Relaxed point defects in Pt7Au (Fm-3m)

Each is one defect in a periodic cell, named by the atoms that it adds and removes. Nearby atoms may have rearranged, and its site needn't be the most stable one. Unless it was free, the lattice is the bulk crystal's, which may come from another functional.

One interstitial Ar atom (ArAu8Pt56, net moment 6.6 μB), relaxed in r2SCAN with the lattice free:
65
Lattice="-8.0149 0 8.015 0 -8.015 8.0149 16.0313 16.0313 -16.0285" pbc="T T T"
Pt 14.04 16.002 -14.037
Pt 14.04 14.037 -12.072
Pt 10.032 12.033 -10.03
Pt 10.032 10.029 -8.026
Pt 12.031 12.028 -8.031
Pt 10.023 7.94 -6.085
Pt 7.943 10.02 -6.085
Pt 6.024 7.981 -6.023
Pt 7.99 14.037 -6.022
Pt 10.032 10.029 -4.512
Pt 6.024 6.021 -4.063
Pt 10.023 5.959 -4.104
Pt 5.962 10.02 -4.104
Au 8.09 8.086 -3.957
Pt 6.079 4.094 -2.024
Pt 7.943 5.959 -2.024
Pt 4.097 6.076 -2.024
Pt 10.032 7.532 -2.015
Pt 5.962 7.94 -2.024
Pt 2.017 8.026 -2.015
Pt 4.021 10.029 -2.015
Pt 7.535 10.029 -2.015
Pt 3.971 3.968 -0.062
Au 8.031 4.011 -0.018
Pt 6.023 6.02 0.025
Au 4.014 8.028 -0.018
Pt 6.079 2.005 0.065
Pt 2.008 6.076 0.065
Pt 2.013 2.01 0.462
Pt 4.097 2.005 2.047
Pt -1.99 4.061 1.993
Pt 2.008 4.094 2.047
Pt 6.023 4.054 1.991
Pt -0.031 6.021 1.992
Pt 4.058 6.02 1.991
Pt 2.022 -0.07 2.051
Pt -0.067 2.019 2.051
Pt 2.022 -1.935 3.916
Pt -1.932 2.019 3.916
Au 0.018 0.015 4.001
Pt 4.012 0.015 4.001
Pt 2.017 2.014 3.997
Pt 0.018 4.009 4.001
Au 4.014 4.011 3.999
Pt -2.051 -3.915 6.004
Pt 2.013 -3.524 5.996
Pt -3.912 -2.054 6.004
Pt -0.067 -1.935 6.005
Pt -1.932 -0.07 6.005
Pt -3.521 2.01 5.996
Pt 0.015 2.014 6
Au 0.07 -4.059 7.942
Au -4.056 0.067 7.942
Pt -1.99 -1.993 8.047
Pt 0.018 0.015 7.995
Pt -2.051 -5.997 8.086
Pt -5.994 -2.054 8.086
Pt -3.912 -5.997 9.947
Pt -5.994 -3.915 9.947
Pt -3.951 -1.993 10.008
Pt -4.049 -7.957 12.059
Pt -7.954 -4.052 12.059
Au -4.056 -4.059 12.068
Ar -6.009 -6.012 14.004
Pt -7.954 -7.957 15.964
